Relaxed structures from a DFT study of a Si dangling bond (backed by two O and one Si) near the interface of SiO2 on Si(001) (model 2)

They can include metastable forms and reference structures, such as a clean host or a free molecule. Learned potentials proposed many of the starting structures, and made any amorphous part.

A reaction's end (H6O84Si167, charge -1, net moment 1 μB), relaxed in HSE06:
257
Lattice="12.1738 0 0 0 12.1738 0 0.0833 -0.0539 29.9199" pbc="T T T"
H 12.081 8.149 0.064
Si 9.041 6.935 0.237
Si 7.029 10.743 0.558
Si 4.101 5.247 0.688
O 7.833 7.926 0.686
Si 0.932 0.403 0.842
O 8.579 5.561 0.949
H 3.521 1.229 1.148
Si 10.053 3.009 1.111
O 3.88 6.795 1.087
Si 11.138 7.74 1.117
Si 4.909 1.751 1.244
Si 0.011 4.095 1.244
O 2.044 11.423 1.165
Si 10.912 11.636 1.284
O 2.985 9.097 1.896
Si 7.31 8.841 1.964
Si 6.149 0.046 2.233
Si 1.131 2.333 2.31
Si 8.732 4.585 2.258
Si 4.739 3.754 2.383
Si 3.541 7.653 2.435
Si 9.921 1.148 2.496
Si 12.046 6.064 2.487
Si 10.989 9.646 2.483
Si 2.513 10.558 2.472
Si 5.587 8.006 3.523
Si 7.931 0.658 3.648
Si 6.737 4.267 3.55
Si 9.026 9.186 3.634
Si 4.353 11.493 3.628
Si 2.958 2.998 3.689
Si 1.794 6.674 3.717
Si 10.266 5.457 3.838
Si 0.635 10.214 3.84
Si 11.646 1.812 3.886
Si 6.126 6.125 4.899
Si 3.679 1.161 4.981
Si 7.307 2.474 4.997
Si 4.939 9.713 5.029
Si 8.492 10.992 5.027
Si 2.392 4.833 5.056
Si 9.641 7.35 5.056
Si 0.048 12.102 5.135
Si 10.967 3.655 5.168
Si 1.22 8.425 5.182
Si 4.29 5.478 6.31
Si 1.894 0.56 6.421
Si 5.487 1.827 6.356
Si 9.11 3.028 6.433
Si 7.856 6.698 6.406
Si 11.501 7.881 6.446
Si 3.103 9.092 6.41
Si 6.706 10.358 6.412
Si 10.337 11.534 6.411
Si 0.616 4.267 6.491
Si 6.099 0.01 7.743
Si 4.881 3.659 7.718
Si 3.68 7.265 7.747
Si 9.74 1.191 7.763
Si 1.252 2.393 7.771
Si 8.503 4.869 7.765
Si 12.146 6.085 7.823
Si 7.281 8.527 7.767
Si 10.942 9.724 7.785
Si 2.481 10.918 7.776
Si 7.925 0.577 9.11
Si 11.585 1.773 9.114
Si 3.07 3.034 9.113
Si 6.689 4.245 9.123
Si 1.837 6.713 9.123
Si 5.466 7.914 9.128
Si 9.11 9.115 9.122
Si 0.623 10.33 9.115
Si 4.293 11.569 9.117
Si 10.321 5.456 9.153
Si 3.668 1.201 10.486
Si 7.292 2.383 10.458
Si 10.945 3.595 10.458
Si 2.447 4.87 10.451
Si 6.1 6.097 10.469
Si 9.731 7.312 10.487
Si 1.228 8.534 10.504
Si 4.874 9.754 10.481
Si 8.53 10.942 10.485
Si 12.196 12.13 10.507
Si 9.121 2.953 11.803
Si 0.604 4.246 11.777
Si 4.278 5.478 11.808
Si 7.913 6.727 11.844
Si 11.548 7.938 11.849
Si 6.698 10.366 11.832
Si 1.861 0.559 11.866
Si 5.487 1.786 11.857
Si 3.049 9.184 11.855
Si 10.366 11.498 11.863
Si 1.252 2.437 13.122
Si 8.505 4.817 13.075
Si 12.124 6.066 13.115
Si 3.694 7.332 13.126
Si 9.712 1.129 13.198
Si 4.91 3.655 13.163
Si 7.355 8.601 13.205
Si 10.986 9.719 13.313
Si 2.434 10.94 13.334
Si 6.035 12.121 13.254
Si 11.601 1.791 14.43
Si 10.273 5.417 14.445
Si 1.805 6.736 14.358
Si 3.086 3.033 14.477
Si 6.748 4.26 14.512
Si 5.523 7.957 14.493
Si 7.873 0.511 14.585
Si 9.141 9.161 14.687
Si 4.267 11.495 14.738
Si 0.607 10.343 14.752
Si 2.546 4.977 15.663
Si 7.401 2.434 15.835
Si 10.97 3.591 15.759
Si 6.363 6.201 15.787
Si 9.405 7.104 15.842
Si 3.667 1.282 15.939
Si 12.158 0.144 15.995
Si 1.163 8.342 15.954
Si 4.862 9.562 16.099
Si 8.493 10.979 16.138
O 7.874 6.651 16.414
Si 0.612 4.484 16.916
Si 4.232 6.03 16.988
Si 11.486 7.28 17.098
Si 10.108 0.271 17.218
Si 5.562 1.985 17.174
Si 9.351 2.592 17.163
Si 1.795 0.926 17.323
Si 3.215 8.209 17.262
Si 6.748 9.962 17.525
O 12.12 5.848 17.565
O 5.314 3.333 18.051
O 6.005 0.851 18.243
H 2.166 11.985 18.229
Si 1.466 3.018 18.483
O 11.33 8.059 18.509
O 9.127 3.351 18.63
Si 4.275 4.41 18.662
O 2.997 8.492 18.876
O 2.896 3.623 19.003
Si 6.022 11.611 19.003
O 9.944 10.162 19.151
Si 7.285 8.409 19.338
O 8.836 7.865 19.424
Si 10.506 11.659 19.375
O 6.265 7.136 19.493
Si 10.255 8.639 19.533
O 4.541 11.368 19.625
O 0.498 2.958 19.784
O 12.071 11.701 19.846
O 4.883 4.944 20.063
Si 8.913 3.202 20.229
O 7.069 11.702 20.241
O 7.907 1.978 20.516
Si 2.944 8.311 20.481
O 9.654 0.064 20.628
Si 5.39 6.362 20.633
H 7.062 9.223 20.555
O 2.336 0.019 20.801
O 10.331 2.889 20.93
O 1.452 7.889 20.942
Si 8.131 0.459 21.011
O 8.259 4.491 20.969
O 4.082 7.262 20.986
O 10.989 8.652 20.962
Si 3.658 11.259 20.965
Si 11.912 2.768 21.182
O 3.238 9.725 21.187
Si 0.758 12.114 21.163
Si 12.207 7.905 21.718
O 0.191 1.328 21.754
O 11.715 6.375 21.823
O 6.32 5.985 21.915
O 4.545 11.692 22.235
O 0.121 3.857 22.294
Si 7.35 4.782 22.291
O 0.635 10.995 22.293
H 7.953 0.317 22.458
O 6.593 3.415 22.741
Si 12.005 5.284 22.962
O 0.128 8.64 23.167
O 8.252 5.214 23.572
Si 12.226 10.212 23.558
O 4.987 1.559 23.73
O 1.143 5.779 23.739
Si 4.609 -0.003 23.767
O 10.714 10.739 23.804
O 10.808 5.294 24.028
Si 6.114 2.642 24.082
O 3.162 11.921 24.442
Si 9.416 4.79 24.622
O 5.724 11.385 24.614
O 7.33 1.869 24.834
O 9.544 3.179 24.75
O 8.21 10.624 24.787
O 0.979 10.499 24.858
O 3.227 5.23 25.03
O 5.603 6.348 24.964
O 6.325 8.87 24.968
Si 9.727 11.092 25.035
O 5.463 3.739 25.057
O 9.652 0.535 25.221
Si 1.644 5.405 25.211
Si 6.729 10.382 25.359
Si 8.831 1.914 25.452
Si 4.736 5.093 25.5
Si 2.388 10.986 25.499
O 0.975 3.98 25.636
Si 6.037 7.594 25.895
O 3.304 9.716 25.898
O 9.177 5.466 26.076
O 1.267 6.623 26.211
O 10.311 10.188 26.236
O 2.905 2.461 26.579
O 7.358 7.236 26.748
O 0.447 1.564 26.849
Si 1.374 2.916 26.797
O 4.835 7.902 26.926
O 2.135 11.765 26.885
O 8.773 2.209 27.034
O 6.66 10.541 26.984
O 4.734 5.142 27.113
H 3.614 2.636 27.204
Si 8.261 6.016 27.294
Si 3.723 8.998 27.296
O 12.015 8.51 27.507
Si 1.083 7.434 27.603
Si 11.123 9.88 27.588
Si 0.898 0.233 27.692
O 7.292 4.799 27.767
O 2.418 8.299 27.935
O 12.004 11.211 27.86
O 5.413 2.906 28.099
O 1.143 3.702 28.17
Si 5.759 4.495 28.163
O 5.493 0.284 28.282
O 4.423 10.042 28.327
Si 5.835 10.862 28.374
O 9.281 0.153 28.528
O 9.127 6.576 28.544
Si 8.87 1.716 28.555
O 0.911 6.283 28.742
O 10.002 9.794 28.771
Si 5.849 1.663 29.061
O 1.271 0.729 29.187
O 7.443 1.816 29.295
Si 1.297 4.796 29.327
O 9.86 2.651 29.418
O 5.47 5.12 29.611
Si 9.393 11.092 29.612
O 2.863 4.742 29.783

A reaction's end (H6O84Si167, charge -1, net moment 1 μB), relaxed in HSE06:
257
Lattice="12.1738 0 0 0 12.1738 0 0.0833 -0.0539 29.9199" pbc="T T T"
H 12.09 8.147 0.062
Si 9.048 6.926 0.238
Si 7.042 10.735 0.56
Si 4.101 5.242 0.683
O 7.84 7.917 0.686
Si 0.933 0.404 0.849
O 8.585 5.553 0.95
Si 10.06 3.006 1.138
O 3.881 6.792 1.08
Si 11.144 7.739 1.113
H 3.527 1.226 1.15
Si 4.917 1.746 1.245
O 2.05 11.426 1.159
Si 0.014 4.092 1.253
Si 10.919 11.635 1.298
O 2.99 9.1 1.887
Si 7.316 8.836 1.962
Si 6.157 0.042 2.231
Si 1.136 2.332 2.316
Si 8.734 4.588 2.267
Si 4.744 3.754 2.378
Si 3.544 7.655 2.425
Si 9.925 1.143 2.511
Si 12.051 6.067 2.485
Si 10.995 9.642 2.485
Si 2.519 10.561 2.465
Si 6.736 4.274 3.548
Si 5.588 8.011 3.516
Si 9.028 9.191 3.631
Si 4.356 11.497 3.623
Si 7.93 0.662 3.652
Si 2.963 3.005 3.686
Si 1.798 6.683 3.71
Si 10.27 5.468 3.837
Si 0.641 10.221 3.835
Si 11.65 1.818 3.892
Si 6.125 6.134 4.892
Si 3.681 1.167 4.975
Si 7.305 2.483 4.994
Si 2.393 4.843 5.047
Si 4.941 9.719 5.022
Si 8.493 10.998 5.024
Si 9.642 7.36 5.052
Si 0.052 12.106 5.134
Si 10.966 3.666 5.164
Si 1.225 8.435 5.175
Si 4.288 5.493 6.302
Si 1.895 0.573 6.414
Si 5.484 1.84 6.351
Si 9.105 3.045 6.425
Si 7.853 6.713 6.397
Si 11.502 7.899 6.435
Si 3.105 9.105 6.403
Si 6.705 10.37 6.406
Si 10.336 11.547 6.404
Si 0.616 4.284 6.481
Si 6.096 0.024 7.733
Si 9.735 1.209 7.749
Si 4.876 3.676 7.707
Si 3.678 7.28 7.739
Si 1.248 2.41 7.757
Si 8.498 4.888 7.755
Si 12.145 6.106 7.808
Si 7.277 8.54 7.76
Si 10.939 9.739 7.776
Si 2.48 10.932 7.765
Si 7.921 0.6 9.097
Si 11.577 1.802 9.097
Si 3.061 3.058 9.098
Si 6.68 4.272 9.11
Si 10.317 5.486 9.134
Si 1.832 6.733 9.11
Si 5.46 7.935 9.119
Si 9.106 9.133 9.112
Si 0.619 10.352 9.1
Si 4.288 11.59 9.106
Si 7.287 2.412 10.438
Si 10.945 3.633 10.435
Si 2.44 4.892 10.439
Si 12.184 -0.018 10.48
Si 3.657 1.226 10.468
Si 6.09 6.121 10.461
Si 9.723 7.334 10.479
Si 1.219 8.555 10.488
Si 4.866 9.776 10.468
Si 8.524 10.964 10.469
Si 1.837 0.596 11.838
Si 5.478 1.819 11.831
Si 9.118 3.004 11.77
Si 0.596 4.282 11.768
Si 4.264 5.506 11.798
Si 7.902 6.753 11.834
Si 11.542 7.964 11.836
Si 3.036 9.21 11.837
Si 6.69 10.395 11.812
Si 10.36 11.525 11.841
Si 9.717 1.183 13.14
Si 1.242 2.47 13.107
Si 4.906 3.682 13.146
Si 8.493 4.848 13.07
Si 12.119 6.1 13.112
Si 3.671 7.361 13.115
Si 6.024 -0.016 13.221
Si 7.342 8.631 13.187
Si 10.977 9.746 13.296
Si 2.394 10.974 13.293
Si 11.587 1.821 14.408
Si 10.263 5.457 14.435
Si 1.788 6.783 14.37
Si 7.88 0.597 14.507
Si 3.08 3.07 14.456
Si 6.733 4.291 14.511
Si 5.502 7.991 14.469
Si 9.129 9.197 14.663
Si 0.591 10.368 14.746
Si 4.22 11.548 14.669
Si 2.549 5.013 15.645
Si 10.954 3.619 15.736
Si 7.396 2.461 15.833
Si 6.35 6.241 15.774
Si 9.392 7.144 15.836
Si 3.651 1.312 15.909
Si 12.142 0.174 15.975
Si 1.136 8.38 15.988
Si 4.782 9.631 16.009
Si 8.508 11.09 16.027
O 7.865 6.674 16.385
Si 0.612 4.495 16.872
Si 4.229 6.069 16.983
Si 11.453 7.288 17.128
Si 10.107 0.3 17.222
Si 5.543 1.995 17.159
Si 9.35 2.624 17.165
Si 1.786 0.942 17.295
Si 3.211 8.241 17.278
Si 6.687 10.188 17.285
O 12.117 5.851 17.524
H 7.202 8.909 17.868
O 5.295 3.372 17.988
H 2.159 12 18.201
O 5.924 0.885 18.278
Si 1.452 3.031 18.442
O 9.121 3.393 18.627
Si 4.259 4.426 18.64
O 11.267 7.94 18.595
O 3.043 8.471 18.909
O 2.88 3.635 18.97
Si 6.003 11.617 18.988
O 9.977 10.115 19.112
Si 10.504 11.624 19.366
O 4.541 11.308 19.62
O 0.463 2.983 19.728
Si 10.307 8.641 19.654
O 6.469 7.039 19.874
O 8.917 7.839 19.852
O 12.065 11.684 19.856
O 4.87 4.9 20.058
Si 8.902 3.194 20.221
O 7.07 11.679 20.201
Si 7.397 8.349 20.267
O 7.916 1.943 20.451
Si 2.991 8.271 20.516
O 9.645 0.009 20.625
O 2.338 -0.029 20.779
Si 5.379 6.243 20.776
O 10.32 2.869 20.918
Si 8.124 0.434 20.981
O 8.223 4.446 21.009
O 4.093 7.198 21.04
O 1.512 7.825 20.984
O 11.165 8.803 21.003
Si 3.665 11.224 20.967
Si 11.909 2.784 21.14
O 3.272 9.687 21.225
Si 0.763 12.113 21.162
O 0.226 1.357 21.712
Si 0.11 7.935 21.774
O 11.678 6.444 21.878
O 6.173 5.746 22.104
O 0.115 3.901 22.226
O 4.542 11.703 22.228
O 0.646 11.047 22.345
H 7.929 0.315 22.428
Si 7.339 4.647 22.365
O 6.706 3.219 22.796
Si 11.992 5.295 22.957
O 0.236 8.659 23.224
O 8.244 5.15 23.614
Si 0.079 10.229 23.595
O 1.136 5.764 23.741
O 4.976 1.512 23.808
O 10.72 10.7 23.823
Si 4.606 12.126 23.777
O 10.806 5.238 24.032
Si 6.14 2.552 24.154
O 3.164 11.87 24.451
Si 9.424 4.731 24.645
O 5.725 11.323 24.599
O 9.535 3.118 24.753
O 8.219 10.595 24.793
O 0.965 10.527 24.919
O 7.321 1.777 24.956
O 5.501 3.724 25.047
O 3.234 5.182 25.008
O 5.594 6.33 24.972
O 6.344 8.832 24.977
Si 9.736 11.05 25.055
Si 1.654 5.381 25.206
O 9.675 0.489 25.264
Si 6.738 10.346 25.362
Si 8.849 1.863 25.498
Si 4.742 5.06 25.491
Si 2.396 10.969 25.538
O 0.974 3.963 25.638
Si 6.047 7.561 25.907
O 3.296 9.686 25.928
O 9.201 5.411 26.1
O 1.301 6.601 26.214
O 10.309 10.139 26.255
O 2.917 2.465 26.57
O 7.375 7.194 26.743
O 0.461 1.543 26.843
Si 1.38 2.899 26.797
O 4.857 7.882 26.948
O 2.172 11.762 26.922
O 6.663 10.519 26.986
O 8.835 2.206 27.067
O 4.734 5.109 27.105
H 3.616 2.599 27.216
Si 8.275 5.979 27.303
Si 3.737 8.969 27.32
O 12.037 8.488 27.512
Si 1.1 7.407 27.608
Si 11.142 9.855 27.598
Si 0.909 0.22 27.7
O 7.297 4.771 27.777
O 12.022 11.191 27.852
O 2.437 8.26 27.962
O 5.421 2.883 28.101
O 1.147 3.675 28.175
Si 5.76 4.473 28.161
O 5.502 0.265 28.287
O 4.436 10.019 28.345
Si 5.845 10.843 28.379
O 9.3 0.136 28.542
O 9.137 6.556 28.548
Si 8.892 1.699 28.582
O 0.903 6.256 28.741
O 10.03 9.777 28.793
Si 5.861 1.643 29.065
O 1.257 0.732 29.194
O 7.454 1.793 29.3
Si 1.296 4.774 29.328
O 9.871 2.637 29.45
O 5.466 5.111 29.603
Si 9.411 11.076 29.625
O 2.862 4.729 29.785
